Relaxed structures from a DFT study of a free-standing 0.47 nm thick (110) film of Ta (Im-3m); 2 atomic layers

They can include metastable forms, forms that only their symmetry keeps from distorting, and reference structures, such as a clean host or a free molecule. Many lattices were held, and may come from another functional.

A film (2 Ta atoms), relaxed in PBEsol:
2
Lattice="2.8655 0 0 -0.9551 2.7016 0 0 0 17.3" pbc="T T F"
Ta 0.955 1.351 7.606
Ta 0 0 9.694

A film (2 Ta atoms), relaxed in r2SCAN:
2
Lattice="2.8655 0 0 -0.9551 2.7016 0 0 0 17.3" pbc="T T F"
Ta 0.955 1.351 7.584
Ta 0 0 9.716
